Relaxed point defects in In2SnCdN4 (Pmc21)

Each is one defect in a periodic cell, named by the atoms that it adds and removes. Nearby atoms may have rearranged, and its site needn't be the most stable one. Unless it was free, the lattice is the bulk crystal's, which may come from another functional.

In in place of one Sn atom (Cd16In33N64Sn15, charge -1), relaxed in r2SCAN+rVV10:
128
Lattice="-7.1101 0 11.4686 -7.1101 0 -11.4686 -7.1101 -12.1359 0" pbc="T T T"
N -14.22 -11.248 -9.333
N -12.318 -8.109 -9.305
N -9.01 -2.052 -9.305
N -10.665 -5.02 -9.209
Cd -14.22 -9.14 -8.606
In -12.435 -6.087 -8.598
Sn -10.663 -3.051 -8.597
In -8.878 -0.014 -8.603
In -5.34 -0.013 -8.603
N -10.666 -9.155 -6.529
N -10.668 -3.093 -6.53
N -15.888 -12.103 -6.433
N -12.55 -12.103 -6.434
N -12.56 -6.027 -6.442
N -8.77 -6.03 -6.448
N -14.219 -9 -6.311
N -7.11 -2.934 -6.323
In -15.998 -10.073 -5.725
In -12.44 -10.073 -5.724
Sn -14.219 -7.026 -5.721
Cd -10.665 -7.035 -5.736
In -12.441 -4 -5.72
In -8.89 -4 -5.726
Cd -10.668 -0.968 -5.742
Sn -7.109 -0.954 -5.725
N -14.218 -6.938 -3.656
N -7.108 -6.935 -3.671
N -7.107 -0.873 -3.66
N -16.118 -10.086 -3.569
N -12.318 -10.085 -3.568
N -9.008 -10.093 -3.581
N -12.32 -4.019 -3.567
N -9.006 -4.022 -3.575
N -5.211 -4.021 -3.576
N -10.661 -7.119 -3.477
N -10.657 -1.058 -3.493
N -3.557 -1.058 -3.493
In -19.541 -12.124 -2.853
In -16.009 -12.12 -2.867
In -12.426 -12.119 -2.867
In -8.894 -12.124 -2.853
Cd -14.218 -9.076 -2.866
Sn -10.656 -9.089 -2.855
Cd -7.107 -9.077 -2.858
In -8.891 -6.05 -2.862
In -12.429 -6.049 -2.86
In -5.325 -6.049 -2.862
Sn -10.659 -3.016 -2.857
Cd -7.108 -3.005 -2.865
Sn -3.556 -3.017 -2.857
N -17.776 -9.04 -0.79
N -10.662 -9.04 -0.79
N -10.658 -2.994 -0.793
N -3.559 -2.996 -0.793
N -15.878 -6.111 -0.707
N -12.561 -6.111 -0.707
N -8.776 -6.086 -0.711
N -5.442 -6.087 -0.711
N -12.509 -0.069 -0.735
N -1.711 -0.069 -0.735
N -8.77 -0.036 -0.713
N -5.448 -0.035 -0.713
N -14.22 -9.201 -0.586
N -7.11 -9.126 -0.621
N -14.218 -3.138 -0.58
N -7.108 -3.124 -0.585
Cd -17.793 -11.175 -0.008
Sn -14.219 -11.182 0.002
Cd -10.645 -11.174 -0.007
In -7.109 -11.163 0.002
In -16.002 -8.139 0.011
In -12.437 -8.14 0.01
In -8.873 -8.128 0.004
In -5.346 -8.13 0.004
Sn -14.219 -5.11 0.01
Cd -10.667 -5.104 0
Sn -7.109 -5.103 0.004
Cd -3.552 -5.105 0
In -12.436 -2.053 0.002
In -8.894 -2.063 0.004
In -5.322 -2.063 0.004
In -1.782 -2.054 0.002
N -14.219 -11.264 2.066
N -14.219 -5.198 2.074
N -7.109 -5.191 2.071
N -16.117 -8.12 2.165
N -12.321 -8.121 2.164
N -9.01 -8.108 2.164
N -12.318 -2.052 2.164
N -9.007 -2.05 2.16
N -5.21 -2.05 2.16
N -17.774 -11.087 2.258
N -10.663 -11.086 2.259
N -10.663 -5.02 2.259
Sn -17.78 -9.121 2.871
Cd -14.219 -9.135 2.866
Sn -10.658 -9.12 2.871
In -16.007 -6.09 2.868
In -12.432 -6.09 2.867
In -8.892 -6.086 2.872
Cd -14.22 -3.057 2.861
Sn -10.665 -3.051 2.872
Cd -7.109 -3.059 2.864
In -8.898 -0.018 2.862
In -5.319 -0.017 2.862
N -10.663 -9.155 4.94
N -10.661 -3.093 4.939
N -15.878 -12.098 5.014
N -12.56 -12.098 5.014
N -12.558 -6.029 5.019
N -8.768 -6.028 5.028
N -14.219 -9.003 5.145
N -7.11 -2.936 5.143
In -16.002 -10.071 5.742
In -12.438 -10.072 5.742
Sn -14.219 -7.024 5.74
Cd -10.665 -7.035 5.732
In -12.44 -3.999 5.742
In -8.889 -4.001 5.749
Cd -10.66 -0.968 5.727
Sn -7.109 -0.956 5.739
N -7.107 -0.875 7.795
N -12.318 -10.093 7.889
N -9.006 -4.019 7.902
N -10.664 -7.12 7.991
Sn -10.67 -9.09 8.613
In -8.897 -6.05 8.609
Cd -7.108 -2.997 8.613
